Relaxed structures: Fm-3m VN(100) on P4/mmm FePd(001)

4 cells of VN(100) on 5 of FePd(001), with [01-1] along [120]; the film is strained by +4.1% and +4.1% in the plane and −2.0% along its normal. The learned potential PET-MAD placed the film on the substrate, for up to three pairs of terminations. DFT then relaxed up to 6 Å on each side of the interface, with the rest of the substrate held and the rest of the film rigid, and the same atoms of each slab alone.

The strained slab of Fm-3m VN(100) alone (24 N and 24 V atoms), relaxed in r2SCAN+rVV10:
48
Lattice="2.6999 5.3998 0 -5.3998 2.6999 0 0 0 24" pbc="T T F"
N -0.153 0.156 6.952
N -1.146 4.027 6.95
N -3.909 5.25 6.952
N -0.217 6.778 6.954
V -0.402 2.215 7.19
V -3.661 3.19 7.19
V 0.651 5.062 7.191
V -2.014 5.74 7.189
N -0.74 2.1 9.033
N -3.326 3.303 9.032
N 0.76 4.726 9.033
N -2.126 6.077 9.033
V -0.006 0.169 9.052
V -1.224 4.152 9.052
V -4.058 5.235 9.052
V -0.142 6.651 9.053
N -2.658 1.416 11.034
V -0.48 1.915 11.022
N 1.363 2.781 11.033
V -3.573 3.493 11.023
N -1.408 3.993 11.033
V 0.458 4.82 11.021
V -1.825 5.992 11.025
N -2.725 8.027 11.033
N -0.687 2.024 13
V 1.338 2.699 13
N -3.387 3.374 13
V -1.362 4.049 13
N 0.663 4.724 13
V 2.688 5.399 13
N -2.037 6.074 13
V -0.012 6.749 13
N 0.003 0.008 15.006
N -2.697 1.358 15.006
N 1.353 2.708 15.006
N -1.347 4.058 15.006
V -0.669 2.037 15.067
V -3.369 3.386 15.067
V 0.681 4.736 15.067
V -2.019 6.086 15.067
V 1.342 2.701 16.86
V -1.358 4.051 16.86
V 2.692 5.401 16.86
V -0.008 6.751 16.86
N -0.678 2.027 17.071
N -3.378 3.377 17.071
N 0.672 4.726 17.071
N -2.028 6.077 17.071
